Relaxed structures: Ti10CuSb5

In Ti10CuSb5, one Ti atom in 20 (6-fold site) was replaced by Zr or W. All runs used one cell of 32 atoms, in which the atoms and the lattice relaxed.

Ti10CuSb5 (C2), relaxed in HSE06:
{"group": "C2", "cell": {"a": 11.638, "b": 10.406, "c": 5.214, "beta": 116.61}, "sites": [["Cu", "2a", 0, 0, 0], ["Sb", "2b", 0, 0, 0.5], ["Sb", "4c", 0.1631, 0.3368, 0.913], ["Sb", "4c", 0.1632, 0.6632, 0.413], ["Ti", "2a", 0, 0.5, 0], ["Ti", "2b", 0, 0.5001, 0.5], ["Ti", "4c", 0.0769, 0.2225, 0.3206], ["Ti", "4c", 0.0769, 0.7775, 0.8331], ["Ti", "4c", 0.2225, 0.9231, 0.4662], ["Ti", "4c", 0.2226, 0.0769, 0.9787]]}

Ti10CuSb5 (C2), relaxed in HSEsol:
{"group": "C2", "cell": {"a": 11.543, "b": 10.327, "c": 5.159, "beta": 116.54}, "sites": [["Cu", "2a", 0, 0, 0], ["Sb", "2b", 0, 0, 0.5], ["Sb", "4c", 0.1632, 0.3367, 0.9131], ["Sb", "4c", 0.1633, 0.6632, 0.4131], ["Ti", "2a", 0, 0.5, 0], ["Ti", "2b", 0, 0.5001, 0.5], ["Ti", "4c", 0.0767, 0.2222, 0.3205], ["Ti", "4c", 0.0768, 0.7778, 0.8329], ["Ti", "4c", 0.2222, 0.9232, 0.4659], ["Ti", "4c", 0.2223, 0.0768, 0.9783]]}

Zr substituting for Ti (6-fold site) in Ti10CuSb5 (C2), 1 in 20, relaxed in r2SCAN:
32
Lattice="-5.2527 -5.2535 -2.6234 5.2527 -5.2535 -2.6234 0 0.0006 10.4927" pbc="T T T"
Ti 0.779 -8.186 -3.985
Sb 1.763 -7.011 -1.373
Ti -2.927 -6.025 -1.353
Ti 2.936 -4.458 -1.356
Sb -1.744 -3.489 -1.379
Ti -0.771 -8.184 -1.272
Cu 0 -10.502 0.001
Sb -5.251 -5.253 0
Zr 0.004 -5.253 0
Cu 0 -0.005 -0.002
Ti 0.796 -8.195 1.264
Ti -0.771 -2.323 1.272
Sb -1.744 -7.017 1.379
Ti 2.936 -6.048 1.356
Ti -2.927 -4.482 1.352
Sb 1.763 -3.496 1.373
Ti -0.001 -5.248 2.648
Sb 1.704 -6.981 3.931
Ti -2.933 -6.046 3.911
Ti 2.923 -4.483 3.915
Sb -1.724 -3.534 3.937
Ti -0.803 -8.199 3.992
Ti 0.779 -2.321 3.984
Ti -0.001 -5.253 5.246
Sb 5.251 -5.253 5.246
Ti -0.803 -2.307 6.5
Sb -1.724 -6.972 6.555
Ti 2.923 -6.023 6.577
Ti -2.933 -4.46 6.581
Sb 1.704 -3.526 6.562
Ti -0.001 -5.258 7.844
Ti 0.796 -2.311 9.228

Zr substituting for Ti (6-fold site) in Ti10CuSb5 (C2), 1 in 20, relaxed in PBEsol:
32
Lattice="-5.2184 -5.2184 -2.585 5.2184 -5.2184 -2.585 0 -0.0003 10.3407" pbc="T T T"
Ti 0.769 -8.132 -3.922
Sb -1.74 -3.456 -1.353
Ti -0.759 -8.135 -1.257
Sb 1.761 -6.971 -1.346
Ti -2.911 -5.979 -1.327
Ti 2.922 -4.431 -1.329
Cu 0 -10.435 0.001
Sb -5.216 -5.218 0
Zr 0.003 -5.218 0
Cu 0 -0.002 -0.001
Ti 0.788 -8.147 1.249
Ti 2.922 -6.006 1.329
Ti -2.911 -4.458 1.328
Sb 1.761 -3.466 1.347
Ti -0.759 -2.302 1.257
Sb -1.74 -6.98 1.354
Ti 0 -5.214 2.596
Ti -0.797 -8.146 3.931
Sb 1.695 -6.94 3.87
Ti -2.918 -6.003 3.857
Ti 2.905 -4.46 3.861
Sb -1.716 -3.509 3.877
Ti 0.769 -2.305 3.922
Ti -0.001 -5.219 5.171
Sb 5.216 -5.219 5.171
Ti -0.797 -2.291 6.41
Sb -1.716 -6.929 6.464
Ti 2.905 -5.977 6.48
Ti -2.918 -4.434 6.484
Sb 1.695 -3.497 6.471
Ti 0 -5.223 7.745
Ti 0.788 -2.29 9.092

Zr substituting for Ti (6-fold site) in Ti10CuSb5 (C2), 1 in 20, relaxed in HSE06:
32
Lattice="-5.2182 -5.2185 -2.6238 5.2182 -5.2185 -2.6238 0 -0.0008 10.4967" pbc="T T T"
Ti 0.785 -8.119 -3.981
Sb 1.744 -6.957 -1.378
Ti -2.895 -5.999 -1.351
Ti 2.901 -4.417 -1.35
Sb -1.727 -3.474 -1.38
Ti -0.78 -8.115 -1.278
Cu 0 -10.43 0.003
Zr 0.004 -5.219 0
Cu 0 -0.007 -0.002
Ti 0.802 -8.127 1.272
Ti -0.78 -2.323 1.278
Sb -1.727 -6.963 1.381
Ti 2.901 -6.02 1.351
Ti -2.895 -4.438 1.352
Sb 1.744 -3.48 1.379
Sb 0.001 0 2.624
Ti 0.001 -5.215 2.663
Sb 1.692 -6.932 3.937
Ti -2.899 -6.017 3.923
Ti 2.891 -4.44 3.923
Sb -1.709 -3.514 3.94
Ti -0.807 -8.133 3.991
Ti 0.785 -2.318 3.982
Ti -0.001 -5.219 5.249
Sb 5.216 -5.219 5.249
Ti -0.807 -2.305 6.506
Sb -1.709 -6.924 6.558
Ti 2.891 -5.998 6.574
Ti -2.899 -4.421 6.574
Sb 1.692 -3.506 6.561
Ti 0.001 -5.223 7.835
Ti 0.802 -2.312 9.225

Zr substituting for Ti (6-fold site) in Ti10CuSb5 (C2), 1 in 20, relaxed in HSEsol:
32
Lattice="-5.1798 -5.1801 -2.5948 5.1798 -5.1801 -2.5948 0 -0.0002 10.3796" pbc="T T T"
Ti 0.777 -8.064 -3.937
Sb 1.733 -6.908 -1.362
Sb -1.717 -3.446 -1.365
Ti -0.772 -8.06 -1.262
Ti -2.879 -5.952 -1.334
Ti 2.884 -4.387 -1.335
Cu 0.001 -10.354 0.002
Zr 0.003 -5.18 0
Cu 0.001 -0.006 -0.002
Ti 0.794 -8.071 1.257
Ti 2.884 -5.974 1.336
Ti -2.879 -4.408 1.334
Ti -0.772 -2.3 1.262
Sb -1.717 -6.915 1.365
Sb 1.733 -3.452 1.362
Ti 0 -5.177 2.63
Sb 0 0 2.595
Ti -0.799 -8.077 3.947
Sb 1.68 -6.882 3.892
Ti -2.882 -5.97 3.878
Ti 2.875 -4.411 3.878
Sb -1.697 -3.487 3.895
Ti 0.777 -2.296 3.937
Ti 0 -5.18 5.19
Sb 5.179 -5.18 5.19
Ti -0.799 -2.284 6.433
Sb -1.697 -6.873 6.485
Ti 2.875 -5.95 6.502
Ti -2.882 -4.39 6.501
Sb 1.68 -3.478 6.488
Ti 0 -5.183 7.75
Ti 0.794 -2.29 9.123

W substituting for Ti (6-fold site) in Ti10CuSb5 (C2), 1 in 20, relaxed in r2SCAN:
32
Lattice="-5.224 -5.2194 -2.6119 5.224 -5.2194 -2.6119 0 -0.0006 10.4487" pbc="T T T"
Ti 0.79 -8.129 -3.955
Ti -0.001 -5.234 -2.584
Ti -0.773 -8.117 -1.251
Sb 1.73 -6.947 -1.32
Ti -2.904 -5.995 -1.326
Ti 2.887 -4.438 -1.329
Sb -1.716 -3.501 -1.324
W 0.007 -5.22 0
Sb 5.212 -5.22 0
Ti 0.78 -8.116 1.25
Sb -1.716 -6.938 1.325
Ti 2.887 -6.001 1.33
Ti -2.904 -4.444 1.326
Sb 1.73 -3.492 1.32
Ti -0.773 -2.322 1.252
Ti -0.001 -5.206 2.585
Sb 1.699 -6.923 3.915
Ti -2.901 -6.011 3.874
Ti 2.922 -4.435 3.876
Sb -1.714 -3.505 3.919
Ti -0.799 -8.129 3.956
Ti 0.79 -2.31 3.955
Cu 0.001 -10.428 5.229
Sb -5.209 -5.22 5.225
Ti -0.012 -5.22 5.225
Cu 0.001 -0.012 5.221
Sb -1.714 -6.935 6.531
Sb 1.699 -3.516 6.534
Ti -0.799 -2.31 6.493
Ti 2.922 -6.004 6.573
Ti -2.901 -4.428 6.575
Ti 0.78 -2.324 9.199

W substituting for Ti (6-fold site) in Ti10CuSb5 (C2), 1 in 20, relaxed in PBEsol:
32
Lattice="-5.1883 -5.1841 -2.5803 5.1883 -5.1841 -2.5803 0 -0.0007 10.3226" pbc="T T T"
Cu 0.001 -10.361 -5.157
Ti 0.781 -8.076 -3.905
Ti -0.001 -5.197 -2.556
Sb 1.722 -6.905 -1.308
Ti -2.883 -5.951 -1.308
Ti 2.869 -4.41 -1.311
Sb -1.709 -3.471 -1.312
Ti -0.766 -8.062 -1.24
W 0.006 -5.184 0
Sb 5.176 -5.184 0
Ti 0.773 -8.061 1.239
Ti -0.766 -2.307 1.241
Sb -1.709 -6.898 1.313
Ti 2.869 -5.959 1.312
Ti -2.883 -4.418 1.308
Sb 1.722 -3.463 1.308
Ti -0.001 -5.172 2.557
Ti -2.884 -5.968 3.833
Ti 2.902 -4.41 3.834
Ti -0.79 -8.077 3.908
Sb 1.692 -6.882 3.869
Sb -1.707 -3.477 3.872
Ti 0.781 -2.293 3.906
Sb -5.174 -5.185 5.162
Ti -0.011 -5.185 5.162
Cu 0.001 -0.008 5.158
Ti -0.79 -2.292 6.415
Sb -1.707 -6.892 6.452
Ti 2.902 -5.96 6.489
Ti -2.884 -4.402 6.49
Sb 1.692 -3.487 6.454
Ti 0.773 -2.308 9.084

W substituting for Ti (6-fold site) in Ti10CuSb5 (C2), 1 in 20, relaxed in HSE06:
32
Lattice="-5.1925 -5.1868 -2.6092 5.1925 -5.1868 -2.6092 0 -0.0002 10.4372" pbc="T T T"
Ti 0.794 -8.069 -3.948
Ti -0.001 -5.206 -2.589
Ti -0.773 -8.058 -1.254
Sb 1.717 -6.901 -1.319
Ti -2.881 -5.965 -1.32
Ti 2.863 -4.406 -1.326
Sb -1.7 -3.486 -1.324
W 0.011 -5.187 0
Sb 5.18 -5.187 0
Ti 0.781 -8.057 1.253
Sb -1.7 -6.888 1.324
Ti 2.863 -5.968 1.327
Ti -2.881 -4.409 1.321
Sb 1.717 -3.472 1.319
Ti -0.773 -2.316 1.254
Ti -0.001 -5.168 2.589
Ti -0.802 -8.068 3.946
Sb 1.685 -6.876 3.909
Ti -2.874 -5.98 3.873
Ti 2.894 -4.397 3.879
Sb -1.702 -3.484 3.915
Ti 0.794 -2.305 3.948
Cu -0.001 -10.359 5.222
Sb -5.178 -5.187 5.219
Ti -0.015 -5.187 5.219
Cu -0.001 -0.015 5.216
Sb -1.702 -6.89 6.523
Sb 1.685 -3.498 6.529
Ti -0.802 -2.305 6.492
Ti 2.894 -5.977 6.559
Ti -2.874 -4.394 6.564
Ti 0.781 -2.316 9.184

W substituting for Ti (6-fold site) in Ti10CuSb5 (C2), 1 in 20, relaxed in HSEsol:
32
Lattice="-5.154 -5.1484 -2.5814 5.154 -5.1484 -2.5814 0 -0.0011 10.328" pbc="T T T"
Ti 0.786 -8.013 -3.907
Ti -0.001 -5.167 -2.561
Sb 1.707 -6.852 -1.305
Ti -2.861 -5.918 -1.305
Ti 2.846 -4.375 -1.312
Sb -1.689 -3.457 -1.312
Ti -0.765 -8.003 -1.24
W 0.009 -5.149 0.001
Sb 5.142 -5.149 0.001
Ti 0.773 -8.003 1.242
Ti -0.765 -2.295 1.241
Sb -1.689 -6.84 1.313
Ti 2.846 -5.922 1.313
Ti -2.861 -4.379 1.306
Sb 1.707 -3.445 1.306
Ti -0.001 -5.13 2.563
Ti -2.857 -5.935 3.835
Ti 2.876 -4.367 3.84
Ti -0.795 -8.014 3.906
Sb 1.673 -6.827 3.868
Sb -1.691 -3.458 3.873
Ti 0.786 -2.285 3.908
Cu 0 -10.284 5.168
Sb -5.14 -5.149 5.165
Ti -0.015 -5.149 5.165
Cu 0 -0.014 5.161
Ti -0.795 -2.284 6.423
Sb -1.691 -6.841 6.456
Ti 2.876 -5.931 6.489
Ti -2.857 -4.363 6.494
Sb 1.673 -3.472 6.461
Ti 0.773 -2.296 9.087
